Relaxed structures from a DFT study of Si on Ca's site paired with one Ca vacancy in CaSi (Cmcm)

They can include metastable forms and reference structures, such as a clean host or a free molecule. Learned potentials proposed many of the starting structures, and made any amorphous part.

A periodic cell (Ca46Si49), relaxed in r2SCAN:
95
Lattice="-9.0873 -10.6957 0 9.0873 -10.6957 0 -9.0873 0 11.703" pbc="T T T"
Ca -4.472 -9.148 0.81
Ca -0.085 -9.127 0.842
Ca -2.252 -4.028 0.843
Ca -0.013 -19.911 0.961
Si -4.518 -16.775 0.972
Si -0.011 -16.793 0.976
Ca -2.274 -14.582 0.982
Ca 2.226 -14.558 0.98
Si -2.268 -11.523 0.981
Si -6.821 -11.419 0.955
Si 2.258 -11.416 0.978
Si 6.804 -11.442 0.968
Ca 4.537 -9.221 0.979
Si 0.18 -6.096 0.98
Si -4.61 -6.034 0.963
Ca 2.321 -3.846 0.991
Ca -2.268 -6.818 2.847
Si -2.281 -20.666 2.928
Si -4.535 -15.331 2.942
Si -0.013 -15.339 2.947
Ca -9.099 -12.184 2.903
Ca -4.548 -12.166 2.901
Ca -0.013 -12.184 2.918
Ca 4.541 -12.184 2.926
Si -2.279 -9.969 2.865
Si 2.253 -9.96 2.92
Si -6.815 -9.947 2.893
Ca -6.825 -6.831 2.912
Ca 2.29 -6.846 2.938
Si -4.563 -4.601 2.91
Si -0.006 -4.578 2.911
Ca -2.277 -17.531 2.951
Si -2.283 -11.398 4.846
Ca -4.549 -9.204 4.839
Ca -0.015 -9.205 4.846
Si -0.004 -6.092 4.846
Ca -2.273 -3.862 4.846
Ca -4.551 -19.92 4.92
Si -4.544 -16.765 4.915
Si -0.03 -16.793 4.915
Ca -6.826 -14.56 4.862
Ca -2.279 -14.568 4.905
Si -11.353 -11.428 4.878
Si -6.819 -11.404 4.854
Si 2.249 -11.438 4.864
Ca -9.098 -9.204 4.898
Si -4.546 -6.07 4.851
Ca -6.835 -3.865 4.887
Si -9.088 -15.334 6.799
Si -4.562 -15.24 6.822
Ca -9.07 -12.177 6.809
Ca -4.548 -12.166 6.809
Ca -0.045 -12.184 6.828
Si -11.333 -9.998 6.841
Si -2.299 -9.96 6.815
Si 2.211 -9.985 6.804
Si -6.819 -9.949 6.822
Ca -6.802 -6.836 6.815
Ca -2.276 -6.822 6.8
Si -9.111 -4.587 6.839
Si -4.538 -4.605 6.808
Ca -6.767 -17.566 6.874
Ca -4.554 -1.376 6.882
Ca -2.354 -17.587 6.989
Si -11.301 -11.514 8.739
Ca -6.78 -3.833 8.749
Si -9.089 -16.79 8.762
Si -4.615 -16.651 8.786
Ca -11.354 -14.566 8.758
Ca -6.862 -14.547 8.77
Si -6.812 -11.412 8.761
Si -2.306 -11.441 8.774
Ca -4.551 -9.212 8.77
Ca -0.033 -9.23 8.763
Si -8.924 -6.098 8.771
Si -4.519 -6.066 8.767
Si -6.884 -0.719 8.763
Ca -2.255 -14.723 8.908
Ca -9.159 -9.139 8.881
Ca -13.649 -12.087 10.642
Ca -11.366 -17.526 10.72
Ca -6.784 -17.548 10.678
Si -9.111 -15.34 10.725
Si -4.646 -15.244 10.745
Ca -9.069 -12.194 10.717
Ca -4.558 -12.185 10.73
Si -11.346 -10.144 10.707
Si -15.946 -9.971 10.713
Si -6.818 -9.97 10.722
Si -2.297 -9.971 10.722
Ca -6.803 -6.834 10.722
Si -10.407 -6.594 10.734
Si -8.936 -4.565 10.728
Si -4.523 -4.604 10.72
Ca -9.113 -1.47 10.719

A periodic cell (Ca46Si49), relaxed in r2SCAN:
95
Lattice="-9.0873 -10.6957 0 9.0873 -10.6957 0 -9.0873 0 11.703" pbc="T T T"
Ca -4.45 -9.082 0.793
Si -2.304 -11.429 0.93
Ca -0.099 -9.128 0.879
Ca -2.253 -3.956 0.925
Ca -0.005 -19.917 0.967
Si -4.513 -16.773 0.991
Si 0 -16.785 0.992
Ca -2.268 -14.548 0.981
Ca 2.24 -14.544 0.987
Si -6.815 -11.424 0.964
Si 2.251 -11.395 0.963
Si 6.813 -11.438 0.969
Ca 4.541 -9.214 0.978
Si -4.567 -6.008 0.999
Si 0.066 -6.034 0.99
Ca 2.323 -3.85 0.993
Si -2.27 -20.674 2.925
Si -0.006 -15.319 2.947
Ca -9.076 -12.188 2.919
Ca -4.536 -12.153 2.894
Ca -0.03 -12.155 2.887
Ca 4.538 -12.171 2.925
Si -6.797 -9.948 2.894
Si -2.285 -9.943 2.879
Si 2.248 -9.944 2.913
Ca -6.8 -6.82 2.929
Ca -2.269 -6.805 2.86
Ca 2.289 -6.829 2.935
Si -4.559 -4.563 2.949
Si 0.037 -4.599 2.948
Ca -2.261 -17.532 2.964
Si -4.519 -15.327 2.967
Si -2.283 -11.404 4.843
Ca -4.541 -9.192 4.845
Ca -4.535 -19.927 4.913
Si -4.516 -16.794 4.923
Si -0.005 -16.777 4.915
Ca -6.774 -14.58 4.919
Ca -2.267 -14.577 4.918
Si -11.338 -11.46 4.855
Si -6.798 -11.406 4.864
Si 2.245 -11.421 4.859
Ca -9.093 -9.216 4.878
Ca -0.011 -9.201 4.861
Si -4.535 -6.054 4.873
Si 0.03 -6.09 4.879
Ca -2.26 -3.854 4.878
Ca -6.819 -3.844 4.89
Si -9.058 -15.339 6.831
Ca -9.053 -12.184 6.809
Ca -4.536 -12.185 6.822
Ca -0.03 -12.171 6.815
Si -11.344 -10.016 6.816
Si -2.292 -9.957 6.815
Si 2.222 -9.977 6.808
Si -6.806 -9.942 6.817
Ca -6.809 -6.811 6.844
Ca -2.264 -6.818 6.816
Si -4.534 -4.598 6.829
Ca -6.724 -17.586 6.912
Si -4.492 -15.351 6.893
Si -9.076 -4.603 6.853
Ca -4.55 -1.382 6.867
Ca -2.29 -17.649 7.018
Si -11.295 -11.559 8.69
Si -9.062 -16.797 8.789
Ca -11.337 -14.573 8.773
Ca -6.815 -14.574 8.804
Si -6.805 -11.403 8.76
Si -2.294 -11.432 8.769
Ca -4.545 -9.205 8.771
Ca -0.024 -9.231 8.772
Ca -9.169 -9.127 8.78
Si -4.524 -6.063 8.781
Si -9.023 -6.03 8.81
Ca -6.771 -3.823 8.786
Si -6.879 -0.716 8.76
Ca -2.262 -14.648 8.883
Si -4.503 -16.812 8.95
Si -11.834 -7.766 10.018
Ca -13.639 -12.079 10.63
Si -11.377 -10.042 10.552
Ca -6.773 -17.573 10.737
Ca -11.35 -17.524 10.735
Si -9.091 -15.329 10.743
Ca -9.089 -12.158 10.695
Ca -4.56 -12.169 10.729
Si -15.953 -9.984 10.724
Si -2.292 -9.972 10.723
Si -6.841 -9.935 10.712
Ca -6.775 -6.797 10.739
Si -8.996 -4.588 10.75
Si -4.507 -4.602 10.739
Ca -9.1 -1.49 10.723
Si -4.592 -15.238 10.784

A periodic cell (Ca46Si49), relaxed in r2SCAN:
95
Lattice="-9.0873 -10.6957 0 9.0873 -10.6957 0 -9.0873 0 11.703" pbc="T T T"
Ca -0.087 -9.085 0.789
Si -2.232 -11.434 0.928
Ca -4.437 -9.131 0.876
Ca -2.284 -3.959 0.923
Ca 0.01 -19.913 0.976
Si -4.537 -16.788 0.99
Si -0.024 -16.776 0.988
Ca -2.268 -14.551 0.979
Ca 2.228 -14.549 0.991
Si -6.787 -11.398 0.961
Si 2.278 -11.427 0.961
Si 6.825 -11.441 0.966
Ca 4.556 -9.224 0.965
Si -4.601 -6.037 0.987
Si 0.029 -6.011 0.996
Ca 2.311 -3.852 0.985
Si -2.266 -20.677 2.923
Si -4.531 -15.322 2.945
Ca -9.075 -12.174 2.923
Ca -4.506 -12.158 2.885
Ca 0 -12.157 2.892
Ca 4.54 -12.191 2.917
Si 2.261 -9.951 2.892
Si -6.785 -9.947 2.911
Si -2.251 -9.947 2.877
Ca -6.826 -6.832 2.933
Ca -2.268 -6.808 2.858
Ca 2.264 -6.823 2.926
Si -4.573 -4.603 2.945
Si 0.023 -4.567 2.946
Ca -2.275 -17.535 2.962
Si -0.017 -15.331 2.964
Si -2.253 -11.407 4.84
Ca 0.004 -9.195 4.843
Ca -4.531 -19.915 4.875
Si -4.532 -16.78 4.913
Si -0.021 -16.797 4.92
Ca -2.269 -14.58 4.916
Ca -6.804 -14.543 4.888
Si -11.373 -11.464 4.853
Si -6.782 -11.425 4.857
Si 2.261 -11.409 4.862
Ca -9.088 -9.234 4.91
Ca -4.525 -9.204 4.859
Si -4.567 -6.093 4.877
Si -0.002 -6.057 4.871
Ca -6.85 -3.887 4.917
Ca -2.276 -3.857 4.876
Ca -6.814 -17.51 6.842
Si -9.09 -15.297 6.827
Ca -4.506 -12.174 6.813
Ca -0.001 -12.188 6.82
Si -11.366 -10.02 6.813
Si -6.758 -9.98 6.806
Si -2.245 -9.96 6.813
Si 2.27 -9.945 6.815
Ca -2.273 -6.821 6.813
Si -4.566 -4.646 6.829
Ca -4.571 -1.491 6.806
Si -4.547 -15.302 6.85
Ca -9.074 -12.081 6.865
Ca -6.9 -6.893 6.91
Si -9.132 -4.659 6.89
Ca -11.334 -6.956 7.016
Si -11.416 -11.563 8.687
Si -9.099 -16.762 8.779
Si -4.6 -16.728 8.808
Ca -11.374 -14.576 8.771
Ca -6.852 -14.522 8.784
Si -6.745 -11.415 8.758
Si -2.243 -11.435 8.767
Ca -4.512 -9.234 8.77
Ca 0.009 -9.208 8.768
Ca -13.541 -9.13 8.778
Si -4.562 -6.104 8.787
Ca -6.809 -3.882 8.802
Si -6.819 -0.71 8.758
Ca -2.274 -14.651 8.881
Si -9.122 -6.121 8.951
Si -10.872 -7.772 10.013
Ca -9.072 -12.083 10.627
Si -11.335 -10.048 10.55
Ca -11.362 -17.527 10.733
Ca -6.848 -17.496 10.737
Si -9.117 -15.301 10.737
Si -4.628 -15.286 10.748
Ca -13.623 -12.162 10.693
Ca -4.523 -12.188 10.721
Si -6.758 -9.987 10.722
Si -2.244 -9.975 10.721
Si -15.869 -9.938 10.709
Ca -6.85 -6.88 10.736
Si -4.533 -4.636 10.741
Ca -9.063 -1.476 10.727
Si -9.032 -4.543 10.783

A periodic cell (Ca46Si49), relaxed in r2SCAN:
95
Lattice="-9.0873 -10.6957 0 9.0873 -10.6957 0 -9.0873 0 11.703" pbc="T T T"
Ca -4.479 -9.142 0.88
Si 0.051 -6.082 0.903
Si -4.594 -6.024 0.912
Ca -2.262 -3.942 0.875
Ca 0 -19.913 0.962
Si -4.527 -16.777 0.964
Si -0.001 -16.795 0.963
Ca -2.269 -14.583 0.97
Ca 2.23 -14.545 0.965
Si -2.268 -11.517 0.99
Si -6.817 -11.425 0.973
Si 2.274 -11.418 0.988
Si 6.816 -11.431 0.977
Ca 0.001 -9.198 0.985
Ca 4.546 -9.215 0.982
Ca 2.316 -3.847 0.958
Ca -2.271 -6.903 2.707
Si -2.266 -20.661 2.934
Si -4.537 -15.329 2.933
Si -0.003 -15.334 2.926
Ca -9.086 -12.184 2.919
Ca -4.54 -12.167 2.91
Ca -0.008 -12.189 2.925
Ca 4.553 -12.175 2.935
Si -2.262 -9.985 2.9
Si 2.287 -9.96 2.939
Si -6.811 -9.944 2.903
Ca -6.805 -6.824 2.897
Ca 2.273 -6.825 2.91
Si -4.541 -4.608 2.888
Si 0.003 -4.625 2.883
Ca -2.27 -17.528 2.95
Ca -4.531 -9.204 4.847
Si -4.531 -6.074 4.832
Si 0.001 -6.096 4.832
Ca -2.263 -3.878 4.828
Ca -4.536 -19.91 4.924
Si -4.541 -16.763 4.906
Si -0.012 -16.776 4.898
Ca -6.823 -14.557 4.856
Ca -2.272 -14.566 4.894
Si -11.343 -11.432 4.885
Si -6.818 -11.395 4.864
Si -2.28 -11.439 4.867
Si 2.266 -11.435 4.874
Ca -9.092 -9.195 4.892
Ca -0.011 -9.217 4.868
Ca -6.805 -3.857 4.857
Si -9.086 -15.334 6.79
Si -4.558 -15.227 6.804
Ca -9.069 -12.164 6.825
Ca -4.548 -12.161 6.811
Ca -0.024 -12.182 6.821
Si -11.32 -9.989 6.839
Si -2.287 -9.971 6.816
Si 2.231 -9.979 6.815
Si -6.816 -9.933 6.828
Ca -6.81 -6.812 6.818
Ca -2.27 -6.826 6.779
Si -9.074 -4.585 6.812
Si -4.527 -4.601 6.794
Ca -6.758 -17.559 6.866
Ca -4.533 -1.366 6.897
Ca -2.357 -17.596 7.047
Si -9.088 -16.795 8.752
Si -4.61 -16.622 8.784
Ca -2.27 -14.652 8.848
Ca -11.346 -14.552 8.755
Ca -6.863 -14.535 8.759
Si -11.287 -11.459 8.774
Si -6.808 -11.4 8.766
Si -2.293 -11.435 8.776
Ca -4.542 -9.209 8.77
Ca -0.021 -9.235 8.768
Si -4.52 -6.067 8.751
Si -9.03 -6.023 8.76
Ca -6.774 -3.829 8.756
Si -6.869 -0.72 8.767
Ca -9.161 -9.112 8.863
Ca -6.769 -17.562 10.66
Ca -11.358 -17.528 10.712
Si -9.102 -15.339 10.713
Si -4.628 -15.209 10.728
Ca -9.063 -12.189 10.724
Ca -4.556 -12.163 10.731
Ca -13.636 -12.085 10.657
Si -15.932 -9.983 10.725
Si -6.812 -9.958 10.728
Si -2.284 -9.97 10.726
Ca -6.79 -6.815 10.702
Si -9.007 -4.583 10.706
Si -4.513 -4.606 10.708
Ca -9.096 -1.488 10.722
Si -11.338 -10.056 10.773
Si -11.199 -7.747 11.128

A periodic cell (Ca46Si49), relaxed in r2SCAN:
95
Lattice="-9.0873 -10.6957 0 9.0873 -10.6957 0 -9.0873 0 11.703" pbc="T T T"
Ca -2.276 -4.08 0.699
Ca -0.035 -9.174 0.927
Ca -4.48 -9.136 0.865
Ca 0.007 -19.91 0.978
Si -4.512 -16.76 1.004
Si -0.027 -16.761 0.998
Ca -2.263 -14.566 1.01
Ca 2.235 -14.538 0.991
Si -2.26 -11.506 1.01
Si -6.812 -11.426 0.979
Si 2.286 -11.412 0.971
Si 6.828 -11.424 0.955
Ca 4.557 -9.204 0.983
Si -4.769 -6.116 0.973
Si 0.102 -6.061 0.963
Ca 2.326 -3.846 0.984
Ca -2.27 -6.807 2.829
Si -2.262 -20.656 2.923
Ca -9.089 -12.174 2.912
Ca -4.537 -12.162 2.939
Ca 0.014 -12.165 2.942
Ca 4.567 -12.169 2.905
Si -6.804 -9.955 2.919
Si -2.266 -9.963 2.9
Si 2.283 -9.95 2.927
Ca -6.842 -6.845 2.949
Ca 2.296 -6.826 2.93
Si -4.518 -4.567 2.881
Si 0.019 -4.595 2.891
Ca -2.262 -17.513 2.98
Si -4.527 -15.309 2.973
Si -0.001 -15.312 2.964
Si -4.522 -6.061 4.828
Si 0.002 -6.061 4.838
Ca -2.263 -3.846 4.825
Ca -4.527 -19.884 4.915
Si -4.528 -16.77 4.931
Si 0.011 -16.771 4.922
Ca -6.808 -14.543 4.893
Si -11.35 -11.384 4.895
Si -6.803 -11.414 4.881
Si -2.263 -11.383 4.883
Si 2.279 -11.414 4.884
Ca -9.087 -9.195 4.902
Ca -4.538 -9.193 4.852
Ca 0.011 -9.2 4.864
Ca -6.786 -3.847 4.866
Ca -2.265 -14.554 4.95
Ca -6.851 -17.531 6.814
Si -9.108 -15.306 6.803
Ca -9.079 -12.153 6.825
Si 2.285 -9.953 6.839
Si -6.806 -9.948 6.833
Si -2.263 -9.882 6.805
Ca -6.774 -6.817 6.828
Ca -2.265 -6.802 6.79
Si -9.007 -4.602 6.844
Si -4.511 -4.608 6.794
Ca -4.531 -1.456 6.825
Si -4.592 -15.274 6.854
Ca -4.485 -12.184 6.874
Ca -0.038 -12.19 6.869
Si -11.352 -9.928 6.871
Ca -2.272 -17.326 7.095
Si -9.124 -16.758 8.771
Si -4.772 -16.781 8.777
Ca -11.35 -14.556 8.764
Ca -6.88 -14.545 8.759
Si -11.347 -11.491 8.751
Si -6.799 -11.412 8.783
Si -2.262 -11.306 8.776
Ca -4.536 -9.191 8.774
Ca 0.011 -9.202 8.778
Ca -9.126 -9.144 8.838
Si -4.501 -6.06 8.767
Si -8.941 -6.017 8.793
Ca -6.735 -3.849 8.774
Si -6.814 -0.729 8.774
Ca -13.561 -9.109 8.903
Ca -11.348 -17.506 10.743
Ca -6.851 -17.547 10.733
Si -9.112 -15.307 10.737
Si -4.712 -15.3 10.733
Ca -13.622 -12.171 10.731
Ca -9.064 -12.176 10.731
Ca -4.484 -12.184 10.688
Si -11.328 -10.122 10.736
Si -15.909 -9.984 10.729
Si -6.804 -9.946 10.73
Si -2.263 -9.897 10.749
Ca -6.741 -6.811 10.733
Si -12.405 -6.676 10.737
Si -8.914 -4.626 10.733
Si -4.49 -4.614 10.738
Ca -9.126 -1.525 10.683

A periodic cell (Ca46Si49), relaxed in r2SCAN:
95
Lattice="-9.0873 -10.6957 0 9.0873 -10.6957 0 -9.0873 0 11.703" pbc="T T T"
Ca -2.258 -4.006 0.836
Ca -4.509 -9.182 0.932
Si 0.182 -6.014 0.911
Ca -0.004 -19.897 0.98
Si -4.526 -16.79 0.973
Si -0.02 -16.759 0.979
Ca -2.282 -14.56 0.983
Ca 2.238 -14.537 0.974
Si -2.336 -11.498 1.006
Si -6.826 -11.399 0.981
Si 2.333 -11.426 0.989
Si 6.835 -11.439 0.973
Ca 4.569 -9.236 0.978
Si -4.606 -6.059 0.961
Ca 2.323 -3.843 0.984
Ca -2.196 -6.897 2.737
Si -2.256 -20.655 2.933
Ca -2.269 -17.515 2.943
Si -4.545 -15.332 2.933
Si -0.009 -15.294 2.94
Ca -9.097 -12.175 2.921
Ca -4.57 -12.177 2.938
Ca 4.577 -12.191 2.925
Ca 0.002 -12.08 2.871
Si -2.309 -9.996 2.916
Si 2.322 -9.986 2.937
Si -6.829 -9.946 2.934
Ca 2.249 -6.882 2.883
Ca -6.831 -6.819 2.917
Si -4.548 -4.62 2.903
Si -0.027 -4.563 2.894
Ca -6.839 -14.568 4.848
Ca -0.001 -9.224 4.826
Si -4.533 -6.096 4.834
Si -0.014 -6.089 4.822
Ca -2.274 -3.881 4.832
Ca -4.532 -19.907 4.887
Si -4.553 -16.781 4.889
Si -0.014 -16.761 4.899
Ca -2.273 -14.555 4.899
Si -11.352 -11.404 4.897
Si -6.826 -11.412 4.889
Si -2.288 -11.429 4.872
Si 2.288 -11.435 4.881
Ca -9.091 -9.198 4.921
Ca -4.546 -9.211 4.866
Ca -6.823 -3.863 4.88
Ca -6.83 -17.525 6.817
Si -9.102 -15.331 6.785
Si -4.567 -15.299 6.826
Ca -9.094 -12.164 6.849
Ca -4.548 -12.191 6.835
Ca -0.006 -12.177 6.824
Si -2.277 -9.973 6.822
Si 2.282 -9.953 6.821
Ca -6.813 -6.846 6.824
Ca -2.273 -6.838 6.79
Si -9.094 -4.57 6.837
Si -4.532 -4.641 6.8
Ca -4.536 -1.486 6.829
Ca -2.267 -17.513 6.894
Si -11.354 -9.97 6.877
Si -6.83 -9.957 6.857
Ca -6.764 -3.852 8.741
Si -9.11 -16.771 8.763
Si -4.617 -16.747 8.766
Ca -11.362 -14.576 8.76
Ca -6.863 -14.55 8.769
Si -11.371 -11.504 8.778
Si -6.82 -11.431 8.787
Si -2.274 -11.445 8.78
Ca -13.576 -9.165 8.842
Ca -4.54 -9.227 8.786
Ca -0.005 -9.21 8.763
Si -8.932 -6.087 8.79
Si -4.525 -6.095 8.767
Si -6.807 -0.707 8.774
Ca -2.265 -14.703 8.891
Ca -9.189 -9.097 8.995
Ca -11.36 -17.524 10.723
Ca -6.851 -17.494 10.722
Si -9.127 -15.3 10.724
Si -4.648 -15.307 10.717
Ca -13.665 -12.192 10.733
Ca -4.531 -12.204 10.731
Si -6.774 -9.995 10.736
Si -2.258 -9.971 10.726
Si -15.904 -9.938 10.727
Si -4.533 -4.636 10.718
Si -8.938 -4.499 10.699
Ca -9.078 -1.442 10.722
Ca -9.091 -12.075 10.809
Si -11.421 -10.106 10.75
Ca -6.84 -6.883 10.752
Si -10.462 -6.479 10.752
